Relaxed crystal structures

CuNpF6 (I4/m), relaxed in r2SCAN:
{"group": "I4/m", "cell": {"a": 5.681, "c": 8.698}, "sites": [["Cu", "2a", 0, 0, 0], ["Np", "2b", 0, 0, 0.5], ["F", "4e", 0, 0, 0.2567], ["F", "8h", 0.1758, 0.2871, 0]]}

CsCu2F6 (I41/amd), relaxed in r2SCAN:
{"group": "I4_1/amd", "origin": 2, "cell": {"a": 7.183, "c": 10.311}, "sites": [["Cs", "4a", 0, 0.75, 0.125], ["Cu", "8d", 0, 0, 0.5], ["F", "8e", 0, 0.25, 0.1855], ["F", "16g", 0.3069, 0.5569, 0.875]]}

K3Cu4F12 (P4/mmm), relaxed in r2SCAN:
{"group": "P4/mmm", "cell": {"a": 3.959, "c": 15.713}, "sites": [["K", "2h", 0.5, 0.5, 0.2398], ["K", "1d", 0.5, 0.5, 0.5], ["Cu", "2g", 0, 0, 0.1174], ["Cu", "2g", 0, 0, 0.3715], ["F", "1a", 0, 0, 0], ["F", "4i", 0, 0.5, 0.1269], ["F", "2g", 0, 0, 0.2433], ["F", "4i", 0, 0.5, 0.3731], ["F", "1b", 0, 0, 0.5]]}

K3Cu4F12 (I4mm), relaxed in r2SCAN:
{"group": "I4mm", "cell": {"a": 3.889, "c": 32.637}, "sites": [["K", "2a", 0.5, 0.5, 0.1166], ["K", "2a", 0.5, 0.5, 0.2485], ["K", "2a", 0.5, 0.5, 0.3775], ["Cu", "2a", 0, 0, 0.0554], ["Cu", "2a", 0, 0, 0.1828], ["Cu", "2a", 0, 0, 0.3104], ["Cu", "2a", 0, 0, 0.4426], ["F", "2a", 0, 0, 0.0006], ["F", "4b", 0, 0.5, 0.0605], ["F", "2a", 0, 0, 0.1171], ["F", "4b", 0, 0.5, 0.1845], ["F", "2a", 0, 0, 0.2509], ["F", "4b", 0, 0.5, 0.3091], ["F", "2a", 0, 0, 0.3681], ["F", "4b", 0, 0.5, 0.4357]]}

K3Cu4F13 (I4/mmm), relaxed in r2SCAN:
{"group": "I4/mmm", "cell": {"a": 3.956, "c": 31.238}, "sites": [["K", "2b", 0.5, 0.5, 0], ["K", "4e", 0.5, 0.5, 0.1293], ["Cu", "4e", 0, 0, 0.0635], ["Cu", "4e", 0, 0, 0.1938], ["F", "2a", 0, 0, 0], ["F", "8g", 0, 0.5, 0.0615], ["F", "4e", 0, 0, 0.1243], ["F", "8g", 0, 0.5, 0.1838], ["F", "4e", 0, 0, 0.2502]]}

Ag3Cu4F12 (I4mm), relaxed in r2SCAN:
{"group": "I4mm", "cell": {"a": 3.898, "c": 31.2}, "sites": [["Ag", "2a", 0.5, 0.5, 0.1166], ["Ag", "2a", 0.5, 0.5, 0.2457], ["Ag", "2a", 0.5, 0.5, 0.3788], ["Cu", "2a", 0, 0, 0.0563], ["Cu", "2a", 0, 0, 0.1826], ["Cu", "2a", 0, 0, 0.3075], ["Cu", "2a", 0, 0, 0.4405], ["F", "2a", 0, 0, -0.001], ["F", "4b", 0, 0.5, 0.0642], ["F", "2a", 0, 0, 0.1214], ["F", "4b", 0, 0.5, 0.1845], ["F", "2a", 0, 0, 0.2452], ["F", "4b", 0, 0.5, 0.3047], ["F", "2a", 0, 0, 0.3673], ["F", "4b", 0, 0.5, 0.432]]}

Rb3Cu4F12 (I4mm), relaxed in r2SCAN:
{"group": "I4mm", "cell": {"a": 3.917, "c": 33.983}, "sites": [["Rb", "2a", 0.5, 0.5, 0.1166], ["Rb", "2a", 0.5, 0.5, 0.2462], ["Rb", "2a", 0.5, 0.5, 0.378], ["Cu", "2a", 0, 0, 0.0538], ["Cu", "2a", 0, 0, 0.1794], ["Cu", "2a", 0, 0, 0.3096], ["Cu", "2a", 0, 0, 0.4477], ["F", "2a", 0, 0, 0.001], ["F", "4b", 0, 0.5, 0.0587], ["F", "2a", 0, 0, 0.1149], ["F", "4b", 0, 0.5, 0.1825], ["F", "2a", 0, 0, 0.2525], ["F", "4b", 0, 0.5, 0.309], ["F", "2a", 0, 0, 0.365], ["F", "4b", 0, 0.5, 0.4392]]}
